Relaxed structures from a DFT study of an adlayer of chd on Ir(111)

They can include metastable forms and reference structures, such as a clean host or a free molecule. Learned potentials proposed many of the starting structures, and made any amorphous part.

A slab (C48H64Ir150), relaxed in rev-vdW-DF2 with the first 100 atoms held:
262
Lattice="13.643 0 0 -6.8215 11.8152 0 0 0 30" pbc="T T F"
Ir 1.364 0.788 6
Ir 4.093 0.788 6
Ir 6.821 0.788 6
Ir 9.55 0.788 6
Ir 12.279 0.788 6
Ir 0 3.151 6
Ir 2.729 3.151 6
Ir 5.457 3.151 6
Ir 8.186 3.151 6
Ir 10.914 3.151 6
Ir -1.364 5.514 6
Ir 1.364 5.514 6
Ir 4.093 5.514 6
Ir 6.822 5.514 6
Ir 9.55 5.514 6
Ir -2.729 7.877 6
Ir 0 7.877 6
Ir 2.729 7.877 6
Ir 5.457 7.877 6
Ir 8.186 7.877 6
Ir -4.093 10.24 6
Ir -1.364 10.24 6
Ir 1.364 10.24 6
Ir 4.093 10.24 6
Ir 6.822 10.24 6
Ir 0 0 8.228
Ir 2.729 0 8.228
Ir 5.457 0 8.228
Ir 8.186 0 8.228
Ir 10.914 0 8.228
Ir -1.364 2.363 8.228
Ir 1.364 2.363 8.228
Ir 4.093 2.363 8.228
Ir 6.822 2.363 8.228
Ir 9.55 2.363 8.228
Ir -2.729 4.726 8.228
Ir 0 4.726 8.228
Ir 2.729 4.726 8.228
Ir 5.457 4.726 8.228
Ir 8.186 4.726 8.228
Ir -4.093 7.089 8.228
Ir -1.364 7.089 8.228
Ir 1.364 7.089 8.228
Ir 4.093 7.089 8.228
Ir 6.821 7.089 8.228
Ir -5.457 9.452 8.228
Ir -2.729 9.452 8.228
Ir 0 9.452 8.228
Ir 2.729 9.452 8.228
Ir 5.457 9.452 8.228
Ir 0 1.575 10.456
Ir 2.729 1.575 10.456
Ir 5.457 1.575 10.456
Ir 8.186 1.575 10.456
Ir 10.914 1.575 10.456
Ir -1.364 3.938 10.456
Ir 1.364 3.938 10.456
Ir 4.093 3.938 10.456
Ir 6.822 3.938 10.456
Ir 9.55 3.938 10.456
Ir -2.729 6.301 10.456
Ir 0 6.301 10.456
Ir 2.729 6.301 10.456
Ir 5.457 6.301 10.456
Ir 8.186 6.301 10.456
Ir -4.093 8.665 10.456
Ir -1.364 8.665 10.456
Ir 1.364 8.665 10.456
Ir 4.093 8.665 10.456
Ir 6.821 8.665 10.456
Ir -5.457 11.027 10.456
Ir -2.729 11.027 10.456
Ir 0 11.027 10.456
Ir 2.729 11.027 10.456
Ir 5.457 11.027 10.456
Ir 1.364 0.788 12.684
Ir 4.093 0.788 12.684
Ir 6.821 0.788 12.684
Ir 9.55 0.788 12.684
Ir 12.279 0.788 12.684
Ir 0 3.151 12.684
Ir 2.729 3.151 12.684
Ir 5.457 3.151 12.684
Ir 8.186 3.151 12.684
Ir 10.914 3.151 12.684
Ir -1.364 5.514 12.684
Ir 1.364 5.514 12.684
Ir 4.093 5.514 12.684
Ir 6.822 5.514 12.684
Ir 9.55 5.514 12.684
Ir -2.729 7.877 12.684
Ir 0 7.877 12.684
Ir 2.729 7.877 12.684
Ir 5.457 7.877 12.684
Ir 8.186 7.877 12.684
Ir -4.093 10.24 12.684
Ir -1.364 10.24 12.684
Ir 1.364 10.24 12.684
Ir 4.093 10.24 12.684
Ir 6.822 10.24 12.684
Ir 5.438 0.003 14.92
Ir 8.18 0.029 14.898
Ir 10.921 0.022 14.928
Ir 12.28 2.338 14.912
Ir 1.371 2.358 14.936
Ir 4.096 2.357 14.92
Ir 6.824 2.376 14.95
Ir 9.546 2.367 14.934
Ir 0.011 4.701 14.904
Ir 2.742 4.719 14.929
Ir 5.456 4.713 14.903
Ir 8.176 4.737 14.921
Ir 10.909 4.716 14.898
Ir -4.096 7.108 14.882
Ir -1.367 7.088 14.873
Ir 1.381 7.083 14.873
Ir 4.105 7.093 14.927
Ir 6.821 7.107 14.898
Ir -5.455 9.472 14.921
Ir -2.741 9.464 14.934
Ir -0.016 9.452 14.88
Ir 2.739 9.477 14.883
Ir 5.465 9.492 14.904
Ir -4.092 11.802 14.931
Ir -0.002 0.009 14.95
Ir -1.328 3.933 17.043
Ir -2.697 6.311 17.043
Ir -0.023 6.324 17.014
Ir 1.372 8.655 17.026
Ir 0.031 10.992 17.015
Ir 2.79 1.576 17.074
Ir 9.56 3.965 17.131
Ir 5.429 6.305 17.071
Ir 8.23 6.284 17.053
Ir -1.341 8.627 17.127
Ir 4.106 8.651 17.05
Ir 6.801 8.679 17.108
Ir 2.701 11.024 17.109
Ir 5.467 1.526 17.18
Ir 8.19 1.543 17.175
Ir 0.047 1.589 17.201
Ir 10.938 1.62 17.21
Ir 4.104 3.909 17.171
Ir 1.351 4.022 17.183
Ir 6.817 4.001 17.168
Ir 2.692 6.366 17.154
Ir -4.122 8.617 17.173
Ir 5.424 11.014 17.199
Ir -5.421 11.052 17.177
Ir -2.7 10.962 17.279
H 8.388 6.722 18.8
H -1.562 3.278 18.856
H 5.742 5.834 18.908
H 4.529 9.243 18.906
H 2.52 0.718 19.005
C 8.644 7.916 18.988
H -0.241 9.997 18.968
C 1.555 0.095 19.126
C 11.098 2.662 19.074
C 6.076 4.706 19.058
C 7.302 8.57 19.143
C -1.135 9.299 19.097
C 4.583 10.403 19.076
C 3.16 10.871 19.126
H 6.183 0.047 19.159
C 0.434 1.085 19.247
C 6.143 1.152 19.171
C 7.552 1.648 19.218
H 5.022 2.894 19.213
C 9.992 3.673 19.152
C 4.798 3.96 19.232
C 1.447 4.802 19.177
H 3.465 5.514 19.202
C 2.444 5.911 19.221
H 7.499 2.734 19.271
C -2.332 10.151 19.345
H -0.307 6.029 19.448
H -3.209 9.502 19.402
H 7.467 9.622 19.394
H 9.985 0.088 19.479
H 13.153 0.543 19.469
H 9.113 3.178 19.568
H 1.87 3.874 19.565
H -2.386 5.335 19.711
H 2.453 8.942 19.695
H -0.549 4.364 19.914
C 0.191 5.168 19.937
H 0.087 7.734 20.038
C 10.364 4.805 20.081
H 9.565 5.545 20.12
H 6.423 6.873 20.12
C 2.371 9.976 20.06
H 1.296 10.187 20.068
H 7.75 5.517 20.194
H -3.211 7.475 20.247
C -0.726 8.43 20.222
H 1.809 2.335 20.31
C 6.957 4.772 20.315
C -4.27 7.737 20.271
C 6.504 7.944 20.273
H 4.309 1.585 20.379
C 5.403 1.573 20.402
C 0.77 1.988 20.427
C 11.369 2.11 20.432
H 7.477 3.817 20.412
C 2.436 6.769 20.409
H 5.481 8.321 20.354
H -4.534 10.216 20.391
C 5.181 10.539 20.435
C -5.053 11.169 20.402
H 8.039 0.037 20.526
C 8.193 1.116 20.491
H 0.116 2.855 20.522
C 4.125 4.189 20.534
H 3.283 7.451 20.518
H 11.751 1.098 20.554
H 9.265 1.312 20.571
H 6.251 10.688 20.561
H 3.108 3.831 20.681
C -2.122 10.785 20.724
H -1.123 11.22 20.783
H -2.844 11.56 20.979
C 0.524 5.532 21.39
C 8.723 7.85 21.45
C 11.132 2.857 21.53
C 10.589 4.255 21.507
C 1.627 6.541 21.46
C -1.198 8.6 21.473
C 2.937 10.107 21.493
C 4.402 10.423 21.529
C 6.026 1.81 21.569
C 4.769 4.632 21.622
C 6.207 5.011 21.643
C 7.277 8.218 21.575
C -5.43 11.676 21.591
C 0.722 1.185 21.739
C 7.506 1.704 21.74
H 7.204 9.291 21.827
C -2.126 9.716 21.826
H 0.815 4.618 21.948
H -0.385 5.905 21.892
H 7.944 2.687 22.004
H 6.295 6.055 21.966
H -3.144 9.358 22.041
H 2.39 10.893 22.049
H -0.323 1.043 22.076
H 9.629 4.266 22.063
H -2.392 4.929 22.08
H 2.746 9.178 22.063
H -0.82 7.967 22.282
H 5.423 2.053 22.45
H 6.717 4.435 22.439
H 1.789 7.07 22.405
H -4.359 7.689 22.377
H 6.823 7.703 22.438
H 1.209 1.768 22.544
H 11.311 2.411 22.516
H 4.864 10.535 22.518
H -5.227 11.099 22.502
H 7.737 1.059 22.611
H 4.226 4.686 22.571
H -1.776 10.193 22.762

A slab (C54H72Ir150), relaxed in rev-vdW-DF2 with the first 100 atoms held:
276
Lattice="13.643 0 0 -6.8215 11.8152 0 0 0 30" pbc="T T F"
Ir 1.364 0.788 6
Ir 4.093 0.788 6
Ir 6.821 0.788 6
Ir 9.55 0.788 6
Ir 12.279 0.788 6
Ir 0 3.151 6
Ir 2.729 3.151 6
Ir 5.457 3.151 6
Ir 8.186 3.151 6
Ir 10.914 3.151 6
Ir -1.364 5.514 6
Ir 1.364 5.514 6
Ir 4.093 5.514 6
Ir 6.822 5.514 6
Ir 9.55 5.514 6
Ir -2.729 7.877 6
Ir 0 7.877 6
Ir 2.729 7.877 6
Ir 5.457 7.877 6
Ir 8.186 7.877 6
Ir -4.093 10.24 6
Ir -1.364 10.24 6
Ir 1.364 10.24 6
Ir 4.093 10.24 6
Ir 6.822 10.24 6
Ir 0 0 8.228
Ir 2.729 0 8.228
Ir 5.457 0 8.228
Ir 8.186 0 8.228
Ir 10.914 0 8.228
Ir -1.364 2.363 8.228
Ir 1.364 2.363 8.228
Ir 4.093 2.363 8.228
Ir 6.822 2.363 8.228
Ir 9.55 2.363 8.228
Ir -2.729 4.726 8.228
Ir 0 4.726 8.228
Ir 2.729 4.726 8.228
Ir 5.457 4.726 8.228
Ir 8.186 4.726 8.228
Ir -4.093 7.089 8.228
Ir -1.364 7.089 8.228
Ir 1.364 7.089 8.228
Ir 4.093 7.089 8.228
Ir 6.821 7.089 8.228
Ir -5.457 9.452 8.228
Ir -2.729 9.452 8.228
Ir 0 9.452 8.228
Ir 2.729 9.452 8.228
Ir 5.457 9.452 8.228
Ir 0 1.575 10.456
Ir 2.729 1.575 10.456
Ir 5.457 1.575 10.456
Ir 8.186 1.575 10.456
Ir 10.914 1.575 10.456
Ir -1.364 3.938 10.456
Ir 1.364 3.938 10.456
Ir 4.093 3.938 10.456
Ir 6.822 3.938 10.456
Ir 9.55 3.938 10.456
Ir -2.729 6.301 10.456
Ir 0 6.301 10.456
Ir 2.729 6.301 10.456
Ir 5.457 6.301 10.456
Ir 8.186 6.301 10.456
Ir -4.093 8.665 10.456
Ir -1.364 8.665 10.456
Ir 1.364 8.665 10.456
Ir 4.093 8.665 10.456
Ir 6.821 8.665 10.456
Ir -5.457 11.027 10.456
Ir -2.729 11.027 10.456
Ir 0 11.027 10.456
Ir 2.729 11.027 10.456
Ir 5.457 11.027 10.456
Ir 1.364 0.788 12.684
Ir 4.093 0.788 12.684
Ir 6.821 0.788 12.684
Ir 9.55 0.788 12.684
Ir 12.279 0.788 12.684
Ir 0 3.151 12.684
Ir 2.729 3.151 12.684
Ir 5.457 3.151 12.684
Ir 8.186 3.151 12.684
Ir 10.914 3.151 12.684
Ir -1.364 5.514 12.684
Ir 1.364 5.514 12.684
Ir 4.093 5.514 12.684
Ir 6.822 5.514 12.684
Ir 9.55 5.514 12.684
Ir -2.729 7.877 12.684
Ir 0 7.877 12.684
Ir 2.729 7.877 12.684
Ir 5.457 7.877 12.684
Ir 8.186 7.877 12.684
Ir -4.093 10.24 12.684
Ir -1.364 10.24 12.684
Ir 1.364 10.24 12.684
Ir 4.093 10.24 12.684
Ir 6.822 10.24 12.684
Ir 5.444 0.001 14.889
Ir 8.19 0.003 14.892
Ir 10.928 0.008 14.897
Ir -1.368 2.385 14.903
Ir 1.338 2.396 14.903
Ir 4.062 2.369 14.892
Ir 6.822 2.356 14.893
Ir 9.532 2.364 14.899
Ir 2.722 4.721 14.897
Ir 5.487 4.715 14.896
Ir 8.19 4.739 14.898
Ir 1.356 7.089 14.909
Ir 4.108 7.101 14.878
Ir 6.852 7.11 14.92
Ir -2.737 9.43 14.902
Ir -0.008 9.448 14.933
Ir 2.754 9.447 14.902
Ir 8.175 9.446 14.913
Ir 5.458 9.471 14.934
Ir -4.1 11.8 14.913
Ir 6.807 11.809 14.926
Ir -2.715 4.726 14.955
Ir -0.005 4.735 14.963
Ir -4.081 7.08 14.953
Ir -1.366 7.085 14.984
Ir 2.724 1.609 17.031
Ir 9.53 3.919 17.038
Ir 2.746 6.303 17.02
Ir 5.478 6.293 16.998
Ir 2.729 11.01 17.031
Ir 0.009 1.602 17.102
Ir 5.404 1.575 17.069
Ir 10.905 1.603 17.06
Ir 6.864 3.896 17.134
Ir 4.161 3.952 17.094
Ir -4.148 8.656 17.137
Ir 1.405 8.661 17.097
Ir -5.453 11.006 17.117
Ir -2.761 11.036 17.071
Ir 0.017 11.014 17.064
Ir 8.171 1.489 17.221
Ir -1.327 3.92 17.214
Ir 0.037 6.347 17.238
Ir 8.187 6.321 17.185
Ir 4.117 8.597 17.211
Ir -1.409 8.734 17.203
Ir 6.791 8.74 17.174
Ir 5.383 11.069 17.244
Ir 1.43 4.002 17.297
Ir -2.708 6.223 17.281
H 2.179 1.534 18.709
H 8.935 4.026 18.836
H -0.066 11.349 18.753
C 0.977 1.215 18.86
H 3.528 5.708 18.906
H 6.503 5.876 18.91
H -2.652 10.648 18.88
C 7.152 0.746 18.963
C 3.7 4.583 19.029
H -3.194 7.628 18.996
C 11.179 1.291 19.09
C 5.885 1.519 19.109
C 7.805 4.197 19.058
H -0.674 7.83 19.107
C 1.451 8.089 19.108
C -2.282 9.525 19.065
H 3.448 11.183 19.085
C -5.703 11.59 19.12
H 12.186 1.716 19.212
H 6.113 2.574 19.212
C 7.58 5.657 19.204
H 2.314 7.418 19.206
H 6.542 7.563 19.214
C 6.197 8.597 19.218
C -3.498 8.687 19.157
C 4.48 11.632 19.207
C 2.365 3.982 19.295
H -0.458 4.947 19.326
C -2.553 5.436 19.338
C 0.245 7.227 19.268
C 4.692 8.519 19.285
C -1.433 4.447 19.358
H 10.176 4.842 19.388
H 6.969 11.178 19.4
H 2.566 2.924 19.488
H 4.264 9.477 19.567
H 0.827 9.956 19.848
H 9.987 2.916 19.918
H 0.323 2.985 19.884
H 2.942 0.363 19.96
H 5.681 4.641 19.973
H 2.545 9.698 20.005
H 4.646 0.106 20.136
C 10.329 1.909 20.122
C 0.685 1.991 20.066
C 1.572 9.21 20.113
C 7.769 0.325 20.24
H 8.071 2.405 20.203
C 4.636 4.458 20.164
H 4.911 6.571 20.157
C -4.694 11.511 20.235
H 1.908 11.652 20.178
C 5.026 1.116 20.283
H 4.168 1.797 20.368
C 7.694 3.406 20.359
C 4.403 7.508 20.394
C -1.539 9.665 20.402
H -4.283 10.528 20.371
H -0.816 10.483 20.378
H 1.993 5.675 20.535
H -2.036 7.216 20.499
H 3.347 7.257 20.545
H 8.606 7.956 20.459
C -4.167 8.589 20.455
C 6.755 9.146 20.488
H 7.629 9.772 20.491
C 1.887 4.591 20.604
C 7.642 6.155 20.592
C -2.647 6.32 20.575
H -3.681 6.637 20.618
H -0.955 8.757 20.563
H -1.233 2.672 20.747
H 6.649 3.326 20.656
C -1.513 3.708 20.664
C 0.172 6.757 20.68
C 4.917 11.374 20.651
H 12.662 0.122 20.833
H 7.216 7.124 20.805
H 0.85 4.38 20.872
H -0.332 5.837 20.935
H 5.129 10.342 20.863
C 10.148 1.361 21.331
C 0.838 1.501 21.311
C 7.162 0.479 21.433
C 4.223 4.245 21.424
H 9.493 3.947 21.494
C 1.534 0.206 21.554
C 5.824 1.116 21.6
C 8.397 4.031 21.566
C 1.363 8.782 21.578
C -3.643 8.98 21.629
C 10.704 0.031 21.68
C 7.969 5.441 21.682
C 0.643 7.484 21.712
C 6.236 8.758 21.666
C -2.41 9.811 21.671
C 2.779 4.125 21.769
C -1.872 4.283 21.828
C 4.961 7.981 21.762
H -2.691 10.866 21.84
H 3.075 11.094 21.795
C -2.372 5.672 21.948
H 5.941 2.143 21.992
H 2.538 3.081 22.05
H -5.967 11.282 22.021
H 9.591 1.897 22.101
H 2.329 8.711 22.109
H 0.811 9.58 22.115
H 0.47 2.082 22.165
H 4.964 4.195 22.231
H 7.694 0.16 22.337
H 2.345 0.358 22.294
H 4.219 8.623 22.278
H 5.252 0.589 22.384
H 5.078 7.095 22.414
H 8.11 3.46 22.468
H 10.341 5.679 22.548
H -1.673 6.303 22.525
H -1.78 9.536 22.537
H -4.151 8.722 22.566
H 6.691 9.111 22.6
H 11.193 0.068 22.673
H -1.849 3.662 22.733
H 2.547 4.733 22.664
H 7.871 5.91 22.668
H 0.502 7.095 22.728

A slab (C54H72Ir150), relaxed in rev-vdW-DF2 with the first 100 atoms held:
276
Lattice="13.643 0 0 -6.8215 11.8152 0 0 0 30" pbc="T T F"
Ir 1.364 0.788 6
Ir 4.093 0.788 6
Ir 6.821 0.788 6
Ir 9.55 0.788 6
Ir 12.279 0.788 6
Ir 0 3.151 6
Ir 2.729 3.151 6
Ir 5.457 3.151 6
Ir 8.186 3.151 6
Ir 10.914 3.151 6
Ir -1.364 5.514 6
Ir 1.364 5.514 6
Ir 4.093 5.514 6
Ir 6.822 5.514 6
Ir 9.55 5.514 6
Ir -2.729 7.877 6
Ir 0 7.877 6
Ir 2.729 7.877 6
Ir 5.457 7.877 6
Ir 8.186 7.877 6
Ir -4.093 10.24 6
Ir -1.364 10.24 6
Ir 1.364 10.24 6
Ir 4.093 10.24 6
Ir 6.822 10.24 6
Ir 0 0 8.228
Ir 2.729 0 8.228
Ir 5.457 0 8.228
Ir 8.186 0 8.228
Ir 10.914 0 8.228
Ir -1.364 2.363 8.228
Ir 1.364 2.363 8.228
Ir 4.093 2.363 8.228
Ir 6.822 2.363 8.228
Ir 9.55 2.363 8.228
Ir -2.729 4.726 8.228
Ir 0 4.726 8.228
Ir 2.729 4.726 8.228
Ir 5.457 4.726 8.228
Ir 8.186 4.726 8.228
Ir -4.093 7.089 8.228
Ir -1.364 7.089 8.228
Ir 1.364 7.089 8.228
Ir 4.093 7.089 8.228
Ir 6.821 7.089 8.228
Ir -5.457 9.452 8.228
Ir -2.729 9.452 8.228
Ir 0 9.452 8.228
Ir 2.729 9.452 8.228
Ir 5.457 9.452 8.228
Ir 0 1.575 10.456
Ir 2.729 1.575 10.456
Ir 5.457 1.575 10.456
Ir 8.186 1.575 10.456
Ir 10.914 1.575 10.456
Ir -1.364 3.938 10.456
Ir 1.364 3.938 10.456
Ir 4.093 3.938 10.456
Ir 6.822 3.938 10.456
Ir 9.55 3.938 10.456
Ir -2.729 6.301 10.456
Ir 0 6.301 10.456
Ir 2.729 6.301 10.456
Ir 5.457 6.301 10.456
Ir 8.186 6.301 10.456
Ir -4.093 8.665 10.456
Ir -1.364 8.665 10.456
Ir 1.364 8.665 10.456
Ir 4.093 8.665 10.456
Ir 6.821 8.665 10.456
Ir -5.457 11.027 10.456
Ir -2.729 11.027 10.456
Ir 0 11.027 10.456
Ir 2.729 11.027 10.456
Ir 5.457 11.027 10.456
Ir 1.364 0.788 12.684
Ir 4.093 0.788 12.684
Ir 6.821 0.788 12.684
Ir 9.55 0.788 12.684
Ir 12.279 0.788 12.684
Ir 0 3.151 12.684
Ir 2.729 3.151 12.684
Ir 5.457 3.151 12.684
Ir 8.186 3.151 12.684
Ir 10.914 3.151 12.684
Ir -1.364 5.514 12.684
Ir 1.364 5.514 12.684
Ir 4.093 5.514 12.684
Ir 6.822 5.514 12.684
Ir 9.55 5.514 12.684
Ir -2.729 7.877 12.684
Ir 0 7.877 12.684
Ir 2.729 7.877 12.684
Ir 5.457 7.877 12.684
Ir 8.186 7.877 12.684
Ir -4.093 10.24 12.684
Ir -1.364 10.24 12.684
Ir 1.364 10.24 12.684
Ir 4.093 10.24 12.684
Ir 6.822 10.24 12.684
Ir -0.003 0.016 14.883
Ir 2.734 0.008 14.899
Ir 5.463 0.002 14.918
Ir -1.359 2.359 14.891
Ir 1.383 2.36 14.917
Ir 4.103 2.366 14.95
Ir 6.804 2.361 14.922
Ir 9.552 2.369 14.857
Ir -2.717 4.731 14.918
Ir -0.005 4.714 14.905
Ir 5.45 4.726 14.93
Ir 8.165 4.755 14.889
Ir 1.377 7.08 14.89
Ir 4.111 7.064 14.943
Ir 6.818 7.088 14.922
Ir -2.737 9.434 14.911
Ir 5.427 9.43 14.893
Ir -5.44 9.454 14.919
Ir -0.008 9.452 14.918
Ir 2.73 9.451 14.899
Ir 1.351 11.791 14.893
Ir 4.076 11.801 14.882
Ir 2.748 4.717 14.958
Ir -4.085 7.105 14.978
Ir -1.385 7.075 14.951
Ir 8.264 1.593 17.02
Ir 10.926 1.56 17.029
Ir 9.552 3.996 16.987
Ir 1.366 8.677 17.033
Ir -2.729 11.023 17.045
Ir 5.425 11.027 17.014
Ir -1.384 3.886 17.119
Ir 1.325 3.936 17.124
Ir 6.86 3.96 17.127
Ir -0.003 6.337 17.055
Ir -1.367 8.677 17.141
Ir 6.811 8.716 17.051
Ir -5.501 11.029 17.071
Ir 0.034 10.999 17.147
Ir 5.467 1.532 17.2
Ir -0.014 1.567 17.165
Ir 2.74 1.565 17.194
Ir 4.152 3.91 17.23
Ir 2.67 6.337 17.167
Ir 5.455 6.253 17.211
Ir 8.188 6.392 17.202
Ir 4.085 8.676 17.163
Ir 2.74 11.054 17.225
Ir -2.664 6.239 17.382
Ir -4.036 8.608 17.639
H -4.152 10.314 18.174
H 9.036 4.262 18.635
H -5.977 11.42 18.722
C 7.965 3.677 18.854
H 0.519 6.361 18.877
C 0.668 0.835 18.96
C 8.295 2.252 18.975
C 1.646 6.009 19.003
C 8.23 7.503 18.971
H 4.986 10.144 19.031
H 7.774 0.24 19.102
H 2.582 4.115 19.109
C 7.064 8.399 19.092
H 4.73 0.052 19.218
C 5.628 0.708 19.198
C 2.05 1.341 19.212
C -1.56 4.22 19.185
C 1.572 4.531 19.16
H 4.156 6.333 19.222
H 6.159 7.81 19.212
C -1.574 8.982 19.194
C 4.086 9.465 19.154
C -0.024 11.589 19.233
H -0.557 4.652 19.277
C 5.064 5.723 19.32
H 1.999 9.714 19.327
H -1.486 10.058 19.329
C 2.897 10.357 19.271
H 7.436 1.781 19.423
H 5.59 3.681 19.41
C 4.682 4.279 19.354
C -2.515 5.329 19.446
H 2.006 2.376 19.54
H 10.124 4.911 19.534
C -2.97 8.605 19.519
H -2.989 7.527 19.647
H 10.126 2.986 19.663
H 10.069 1.266 19.77
C 9.465 2.155 19.903
H -0.669 7.217 19.9
H 0.381 8.598 19.926
H 12.439 0.308 19.99
H -1.244 2.193 19.951
H -5.606 10.068 19.984
H -4.229 11.261 20.027
H 1.909 7.845 20.119
C -0.638 8.278 20.14
C -0.157 0.568 20.16
C -1.603 3.172 20.233
C 7.78 4.281 20.177
H 7.347 5.264 20.215
C 2.071 6.775 20.25
C 7.192 9.411 20.204
C 2.632 0.498 20.325
H 9.319 6.149 20.305
H 3.152 6.683 20.341
C 8.68 7.013 20.271
H 4.89 7.797 20.347
H 6.309 10.045 20.273
C 5.528 1.599 20.432
H 4.594 2.136 20.371
C 0.962 4.107 20.436
C 4.306 8.696 20.394
H 3.669 0.701 20.531
H 6.304 2.366 20.452
H 0.592 3.091 20.536
C 5.687 6.103 20.632
H 0.806 10.121 20.641
C 0.123 10.952 20.552
C 3.019 11.136 20.587
H 3.972 11.687 20.593
H 9.038 0.037 20.722
H 3.298 3.134 20.711
C 3.877 4.063 20.661
H 3.144 4.851 20.749
H 6.361 6.94 20.672
C -3.268 9.259 20.835
C -2.158 5.824 20.869
H -1.08 5.978 20.924
H -4.195 9.764 21.062
H -2.653 6.746 21.182
C 8.917 2.373 21.318
C 8.139 3.652 21.315
C 0.367 0.559 21.399
C -1.911 3.425 21.513
C 0.961 4.877 21.538
C 8.309 7.552 21.452
C 1.837 0.707 21.626
H 8.277 1.529 21.644
C 1.487 6.274 21.588
C -1.02 8.51 21.631
C 7.42 8.742 21.573
C 3.861 9.032 21.612
C -0.343 11.475 21.699
C 5.612 0.855 21.776
C 5.472 5.504 21.817
C -2.328 9.217 21.797
C 3.036 10.24 21.837
C 4.706 4.24 21.934
C -2.45 4.752 21.932
H 0.704 6.95 21.957
H 6.456 8.45 22.03
H 2.068 1.7 22.063
H 9.731 2.425 22.059
H 5.404 3.408 22.124
H 10.104 4.692 22.127
H 2.012 9.944 22.139
H 4.612 0.563 22.15
H -1.086 7.545 22.162
H -0.224 9.051 22.16
H 13.355 0.381 22.26
H 11.866 2.638 22.264
H 7.872 4.117 22.272
H 7.847 9.474 22.284
H 2.284 6.339 22.355
H 8.653 7.072 22.376
H -4.651 11.789 22.384
H 6.004 1.546 22.548
H 0.559 4.459 22.468
H 4.077 8.366 22.457
H -0.052 11.014 22.649
H 5.972 5.912 22.704
H 3.417 10.833 22.691
H 4.014 4.256 22.799
H -2.541 9.671 22.772
H -1.997 5.084 22.886
